Relaxed surfaces of Na2ReBr6 (P-31m)

Miller indices refer to the conventional cell with roughly a = 7.1 Å, c = 6.2 Å. A slab's termination, or an adsorbate's site, needn't be the most stable one. Unless it was free, the lattice is the bulk crystal's, which may come from another functional.

A (0001) slab (24 Br, 8 Na and 4 Re atoms), relaxed in r2SCAN+rVV10:
36
Lattice="7.0019 0 0 0 12.1165 0 0 0 24.0859" pbc="T T F"
Br 4.96 0 7.397
Br 1.011 1.763 7.398
Br 4.512 4.295 7.398
Br 1.459 6.058 7.397
Br 4.512 7.821 7.398
Br 1.011 10.354 7.398
Re 6.995 0 8.899
Na 3.494 2.018 8.885
Na 6.995 4.041 8.885
Re 3.494 6.058 8.899
Na 6.995 8.076 8.885
Na 3.494 10.099 8.885
Br 2.037 0 10.388
Br 5.973 1.771 10.387
Br 2.472 4.287 10.387
Br 5.538 6.058 10.388
Br 2.472 7.829 10.387
Br 5.973 10.346 10.387
Br 4.96 0 13.698
Br 1.024 1.771 13.699
Br 4.525 4.287 13.699
Br 1.459 6.058 13.698
Br 4.525 7.829 13.699
Br 1.024 10.346 13.699
Re 0.002 0 15.187
Na 3.503 2.018 15.2
Na 0.002 4.041 15.2
Re 3.503 6.058 15.187
Na 0.002 8.076 15.2
Na 3.503 10.099 15.2
Br 2.037 0 16.689
Br 5.986 1.763 16.687
Br 2.485 4.295 16.687
Br 5.538 6.058 16.689
Br 2.485 7.821 16.687
Br 5.986 10.354 16.687

A (10-12) slab (48 Br, 16 Na and 8 Re atoms), relaxed in r2SCAN+rVV10:
72
Lattice="13.9942 0 0 -0.0123 13.6587 0 0 0 27.4599" pbc="T T F"
Br 1.101 12.556 7.533
Br 8.098 12.556 7.533
Br 5.002 0.498 8.172
Br 12 0.498 8.172
Na 3.511 11.786 8.848
Na 10.508 11.786 8.848
Br 1.008 2.146 8.975
Br 8.006 2.146 8.975
Re 0.014 13.532 9.572
Re 7.011 13.532 9.572
Br 4.522 4.549 10.104
Br 11.519 4.549 10.104
Br 6.009 11.3 10.122
Br 13.007 11.3 10.122
Na 3.529 1.791 10.344
Na 10.526 1.791 10.344
Br 1.445 6.082 10.928
Br 8.442 6.082 10.928
Br 2.041 12.985 10.99
Br 9.038 12.985 10.99
Na -0.003 3.558 11.306
Na 6.994 3.558 11.306
Br 5.945 0.866 11.651
Br 12.942 0.866 11.651
Br 4.483 7.689 11.782
Br 11.48 7.689 11.782
Re 3.49 5.396 12.253
Re 10.487 5.396 12.253
Br 2.498 3.129 12.734
Br 9.495 3.129 12.734
Br 1.033 9.903 13.07
Br 8.03 9.903 13.07
Na 6.977 7.208 13.198
Na 13.974 7.208 13.198
Br 5.538 4.717 13.565
Br 12.535 4.717 13.565
Br 4.943 11.434 13.895
Br 11.94 11.434 13.895
Na 3.504 8.943 14.262
Na 10.501 8.943 14.262
Br 2.451 6.248 14.39
Br 9.448 6.248 14.39
Br 0.986 13.022 14.726
Br 7.983 13.022 14.726
Re -0.006 10.755 15.207
Re 6.991 10.755 15.207
Br 5.998 8.462 15.678
Br 12.995 8.462 15.678
Br 4.549 1.626 15.809
Br 11.546 1.626 15.809
Na 3.487 12.592 16.154
Na 10.484 12.592 16.154
Br 1.443 3.166 16.47
Br 8.44 3.166 16.47
Br 2.039 10.069 16.532
Br 9.036 10.069 16.532
Na 6.965 0.701 17.116
Na 13.962 0.701 17.116
Br 4.472 4.851 17.338
Br 11.469 4.851 17.338
Br 5.959 11.602 17.356
Br 12.956 11.602 17.356
Re 3.47 2.619 17.888
Re 10.467 2.619 17.888
Br 2.488 0.346 18.485
Br 9.485 0.346 18.485
Na 6.97 4.365 18.612
Na 13.967 4.365 18.612
Br 5.491 1.994 19.288
Br 12.488 1.994 19.288
Br 2.383 3.595 19.927
Br 9.38 3.595 19.927

A (10-11) slab (24 Br, 8 Na and 4 Re atoms), relaxed in r2SCAN+rVV10:
36
Lattice="7.0019 0 0 -3.5061 8.726 0 0 0 32.5169" pbc="T T F"
Br 4.612 0.503 7.42
Na 0.016 1.699 8.39
Br -2.011 7.965 8.591
Br 2.522 2.61 9.384
Re 3.517 0.328 9.675
Br 0.994 6.714 9.936
Br 5.539 1.355 10.803
Na 3.503 7.571 11.098
Br 4.55 4.96 11.785
Br 2.438 0.158 11.965
Na -0.002 6.273 12.644
Br 1.453 3.777 13.016
Br 2.507 7.142 13.81
Re 3.494 4.829 14.079
Br 4.482 2.515 14.337
Br -1.465 5.883 15.133
Na -0.007 3.395 15.49
Br 1.039 0.766 16.145
Br 2.442 4.695 16.372
Na 3.487 2.066 17.026
Br 1.439 8.303 17.384
Br -1.001 2.946 18.18
Re -0.014 0.632 18.438
Br -2.533 7.045 18.707
Br 2.027 1.684 19.501
Na -0.024 7.914 19.873
Br 1.042 5.303 20.552
Br 5.933 0.501 20.732
Na 3.473 6.616 21.419
Br 4.944 4.106 21.715
Br -1.02 7.473 22.582
Re -0.036 5.133 22.842
Br 0.959 2.851 23.132
Br 1.985 6.222 23.925
Na 3.465 3.762 24.128
Br -1.131 4.958 25.097
